Relaxed structures: P21/c NdSe2(100) on F-43m GaAs(100)

2 cells of NdSe2(100) on 4 of GaAs(100), with [010] along [01-1]; the film is strained by −4.5% and −4.9% in the plane and +3.9% along its normal. The learned potential PET-MAD placed the film on the substrate, for up to three pairs of terminations. DFT then relaxed up to 6 Å on each side of the interface, with the rest of the substrate held and the rest of the film rigid, and the same atoms of each slab alone.

The interface (32 As, 32 Ga, 24 Nd and 48 Se atoms), relaxed in r2SCAN+rVV10:
136
Lattice="0 7.9899 0 -7.9899 0 0 0 0 60.48" pbc="T T F"
Ga 0.001 -0.001 6.738
Ga -3.994 3.994 6.738
As -3.998 1.708 6.833
As -0.006 2.286 6.833
As -0.003 5.703 6.833
As -4.001 6.281 6.833
Ga -5.996 1.995 8.341
Ga -2.002 1.996 8.34
Ga -5.997 5.991 8.34
Ga -2.001 5.99 8.341
As -5.991 3.991 9.787
As -2 3.992 9.788
As -5.995 7.987 9.788
As -1.996 7.986 9.787
Ga -3.995 0 11.196
Ga 0 0 11.196
Ga -3.995 3.995 11.196
Ga 0 3.995 11.196
As -3.995 1.998 12.608
As 0 1.998 12.608
As -3.995 5.992 12.608
As 0 5.992 12.608
Ga -5.992 1.998 14.021
Ga -1.998 1.998 14.021
Ga -5.992 5.992 14.021
Ga -1.998 5.992 14.021
As -5.992 0 15.433
As -1.998 0 15.433
As -5.992 3.995 15.433
As -1.998 3.995 15.433
Ga -3.995 0 16.845
Ga 0 0 16.845
Ga -3.995 3.995 16.845
Ga 0 3.995 16.845
As -3.995 1.998 18.258
As 0 1.998 18.258
As -3.995 5.992 18.258
As 0 5.992 18.258
Ga -5.992 1.998 19.67
Ga -1.998 1.998 19.67
Ga -5.992 5.992 19.67
Ga -1.998 5.992 19.67
As -5.992 0 21.083
As -1.998 0 21.083
As -5.992 3.995 21.083
As -1.998 3.995 21.083
Ga -3.995 0 22.493
Ga -3.995 3.997 22.517
Ga 0 3.994 22.493
Ga 0 7.988 22.517
As -3.997 1.98 23.92
As -0.002 2.014 23.92
As -3.997 6.012 23.922
As -0.002 5.973 23.921
Ga -5.994 1.998 25.357
Ga -2 1.997 25.357
Ga -5.995 5.993 25.359
Ga -2 5.991 25.359
As -6.302 -0.001 26.812
As -1.693 0 26.813
As -5.688 3.994 26.814
As -2.307 3.995 26.813
Ga -3.998 0.015 27.271
Ga -0.003 3.981 27.271
Se -4.004 1.913 29.243
Se -0.009 2.083 29.243
Se -7.986 5.936 29.236
Se -3.991 6.05 29.236
Nd -1.965 0.069 30.161
Nd -5.96 3.928 30.161
Nd -2.023 4.071 30.163
Nd -6.018 7.916 30.163
Se -7.964 0.241 32.509
Se -6.041 1.788 32.489
Se -2.046 2.209 32.489
Se -3.969 3.757 32.509
Se -7.968 4.232 32.524
Se -6.044 5.774 32.503
Se -2.049 6.213 32.503
Se -3.972 7.755 32.525
Nd -4.02 1.925 34.86
Nd -0.025 2.074 34.859
Nd -4.02 5.92 34.86
Nd -0.025 6.069 34.859
Se -2.016 0.012 35.77
Se -6.011 3.986 35.771
Se -2.016 4.007 35.77
Se -6.011 7.981 35.771
Se -4.006 1.987 37.989
Se -0.011 2.01 37.988
Se -4.006 5.982 37.989
Se -0.011 6.005 37.988
Nd -2.001 0.075 38.901
Nd -5.996 3.922 38.901
Nd -2.001 4.07 38.901
Nd -5.996 7.917 38.901
Se -7.963 0.221 41.301
Se -6.032 1.78 41.277
Se -2.038 2.219 41.276
Se -3.969 3.777 41.301
Se -7.963 4.216 41.301
Se -6.032 5.775 41.277
Se -2.038 6.214 41.276
Se -3.969 7.772 41.301
Nd -4.003 1.925 43.679
Nd -0.008 2.074 43.678
Nd -4.003 5.92 43.679
Nd -0.008 6.069 43.678
Se -1.999 0.012 44.59
Se -5.994 3.986 44.59
Se -1.999 4.007 44.59
Se -5.994 7.981 44.59
Se -7.984 2.01 46.808
Se -3.989 1.987 46.809
Se -7.984 6.005 46.808
Se -3.989 5.982 46.809
Nd -1.984 0.075 47.72
Nd -5.979 3.922 47.72
Nd -1.984 4.07 47.72
Nd -5.979 7.917 47.72
Se -6.023 1.794 50.147
Se -2.028 2.204 50.145
Se -6.023 5.789 50.147
Se -2.028 6.199 50.145
Se -7.957 0.201 50.157
Se -3.965 3.798 50.157
Se -7.957 4.196 50.157
Se -3.965 7.793 50.157
Nd -4.008 1.933 52.565
Nd -0.014 2.066 52.566
Nd -4.008 5.928 52.565
Nd -0.014 6.061 52.566
Se -2.005 0.018 53.574
Se -6 3.979 53.572
Se -2.005 4.013 53.574
Se -6 7.974 53.572

The strained slab of P21/c NdSe2(100) alone (24 Nd and 48 Se atoms), relaxed in r2SCAN+rVV10:
72
Lattice="0 7.9899 0 -7.9899 0 0 0 0 38.4" pbc="T T F"
Se -4.001 1.982 7.077
Se -0.006 2.019 7.077
Se -4.001 5.976 7.077
Se -0.006 6.014 7.077
Nd -1.992 0.08 8.079
Nd -5.986 3.92 8.08
Nd -1.991 4.075 8.08
Nd -5.987 7.915 8.079
Se -7.972 0.227 10.426
Se -6.046 1.772 10.408
Se -2.051 2.227 10.408
Se -3.975 3.774 10.427
Se -7.97 4.222 10.426
Se -6.046 5.769 10.408
Se -2.051 6.224 10.408
Se -3.977 7.769 10.426
Nd -4.025 1.927 12.77
Nd -0.03 2.076 12.769
Nd -4.025 5.922 12.77
Nd -0.03 6.071 12.769
Se -2.021 0.014 13.681
Se -6.016 3.988 13.681
Se -2.021 4.009 13.681
Se -6.016 7.983 13.681
Se -4.011 1.99 15.899
Se -0.015 2.012 15.899
Se -4.011 5.985 15.899
Se -0.015 6.007 15.899
Nd -2.006 0.077 16.811
Nd -6.001 3.924 16.811
Nd -2.006 4.072 16.811
Nd -6.001 7.919 16.811
Se -7.967 0.223 19.211
Se -6.037 1.782 19.187
Se -2.043 2.221 19.187
Se -3.974 3.78 19.211
Se -7.967 4.218 19.211
Se -6.037 5.777 19.187
Se -2.043 6.216 19.187
Se -3.974 7.775 19.211
Nd -4.008 1.927 21.589
Nd -0.013 2.076 21.588
Nd -4.008 5.922 21.589
Nd -0.013 6.071 21.588
Se -2.004 0.014 22.5
Se -5.999 3.988 22.5
Se -2.004 4.009 22.5
Se -5.999 7.983 22.5
Se -7.988 2.012 24.718
Se -3.994 1.99 24.719
Se -7.988 6.007 24.718
Se -3.994 5.985 24.719
Nd -1.989 0.077 25.63
Nd -5.984 3.924 25.63
Nd -1.989 4.072 25.63
Nd -5.984 7.919 25.63
Se -7.962 0.203 28.067
Se -6.028 1.797 28.057
Se -2.033 2.206 28.055
Se -3.97 3.8 28.067
Se -7.962 4.198 28.067
Se -6.028 5.792 28.057
Se -2.033 6.201 28.055
Se -3.97 7.795 28.067
Nd -4.013 1.935 30.475
Nd -0.019 2.068 30.476
Nd -4.013 5.93 30.475
Nd -0.019 6.063 30.476
Se -2.01 0.02 31.484
Se -6.004 3.981 31.483
Se -2.01 4.015 31.484
Se -6.004 7.976 31.483

The interface (32 As, 32 Ga, 24 Nd and 48 Se atoms), relaxed in r2SCAN+rVV10:
136
Lattice="0 7.9899 0 -7.9899 0 0 0 0 64" pbc="T T F"
As -3.993 1.977 6.96
As -7.988 5.972 6.96
Ga -5.493 1.994 8.745
Ga -1.498 5.989 8.745
Ga -2.501 1.994 8.752
Ga -6.496 5.989 8.752
As -5.992 3.991 10.072
As -1.999 3.994 10.071
As -5.993 7.989 10.071
As -1.997 7.986 10.072
Ga 0 0.022 11.504
Ga -3.995 4.017 11.504
Ga -0.001 3.974 11.503
Ga -3.996 7.969 11.503
As -3.995 1.998 12.919
As 0 1.998 12.919
As -3.995 5.992 12.919
As 0 5.992 12.919
Ga -5.992 1.998 14.332
Ga -1.998 1.998 14.332
Ga -5.992 5.992 14.332
Ga -1.998 5.992 14.332
As -5.992 0 15.744
As -1.998 0 15.744
As -5.992 3.995 15.744
As -1.998 3.995 15.744
Ga -3.995 0 17.156
Ga 0 0 17.156
Ga -3.995 3.995 17.156
Ga 0 3.995 17.156
As -3.995 1.998 18.569
As 0 1.998 18.569
As -3.995 5.992 18.569
As 0 5.992 18.569
Ga -5.992 1.998 19.981
Ga -1.998 1.998 19.981
Ga -5.992 5.992 19.981
Ga -1.998 5.992 19.981
As -5.992 0 21.394
As -1.998 0 21.394
As -5.992 3.995 21.394
As -1.998 3.995 21.394
Ga -3.995 0 22.806
Ga 0 0 22.806
Ga -3.995 3.995 22.806
Ga 0 3.995 22.806
As -3.966 1.998 24.222
As -0.038 1.998 24.239
As -3.957 5.992 24.239
As -0.031 5.992 24.222
Ga -5.984 1.998 25.581
Ga -6.002 5.992 25.58
Ga -2.022 1.998 25.738
Ga -1.973 5.993 25.739
As -5.992 -0.001 26.978
As -5.995 3.996 26.979
As -1.998 0.002 27.224
As -1.999 3.995 27.223
Ga -7.88 0.443 28.468
Ga -7.882 3.55 28.469
Ga -4.106 4.438 28.468
Ga -4.105 7.546 28.47
As -7.154 1.995 30.109
As -4.82 5.991 30.114
Se -1.997 -0.001 32.364
Se -1.963 3.995 32.364
Se -5.961 3.984 32.506
Se -5.989 7.981 32.506
Nd -0.07 1.984 33.314
Nd -3.891 5.979 33.313
Nd -4.035 1.981 33.439
Nd -7.914 5.976 33.438
Se -6.217 2.039 35.733
Se -2.208 2.04 35.746
Se -5.73 6.034 35.733
Se -1.75 6.035 35.746
Se -7.765 3.956 35.762
Se -3.761 3.971 35.758
Se -4.183 7.95 35.761
Se -0.197 7.965 35.758
Nd -6.049 0.017 38.092
Nd -2.054 0.017 38.092
Nd -5.9 4.013 38.093
Nd -1.905 4.013 38.093
Se -7.982 2.009 39.004
Se -3.987 2.009 39.004
Se -7.961 6.003 39.004
Se -3.966 6.003 39.004
Se -5.985 0.003 41.222
Se -1.99 0.003 41.222
Se -5.963 3.998 41.223
Se -1.968 3.998 41.223
Nd -4.051 1.994 42.134
Nd -0.056 1.994 42.134
Nd -7.897 5.989 42.134
Nd -3.902 5.989 42.134
Se -6.194 2.031 44.51
Se -2.199 2.031 44.51
Se -7.753 3.962 44.535
Se -3.758 3.962 44.535
Se -5.755 6.025 44.511
Se -1.76 6.025 44.511
Se -4.196 7.955 44.534
Se -0.202 7.955 44.534
Nd -6.049 0 46.912
Nd -2.054 0 46.912
Nd -5.9 3.996 46.913
Nd -1.905 3.996 46.913
Se -7.982 1.992 47.823
Se -3.987 1.992 47.823
Se -7.961 5.987 47.824
Se -3.966 5.987 47.824
Se -5.963 3.981 50.042
Se -1.968 3.981 50.042
Se -5.985 7.976 50.041
Se -1.99 7.976 50.041
Nd -4.051 1.977 50.954
Nd -0.056 1.977 50.954
Nd -7.897 5.972 50.953
Nd -3.902 5.972 50.953
Se -6.179 2.021 53.378
Se -2.184 2.021 53.378
Se -7.773 3.958 53.39
Se -3.778 3.958 53.39
Se -5.77 6.016 53.381
Se -1.775 6.016 53.381
Se -4.176 7.95 53.39
Se -0.181 7.95 53.39
Nd -6.041 0.007 55.799
Nd -2.046 0.007 55.799
Nd -5.908 4 55.798
Nd -1.913 4 55.798
Se -7.988 1.997 56.807
Se -3.993 1.997 56.807
Se -7.954 5.992 56.806
Se -3.959 5.992 56.806
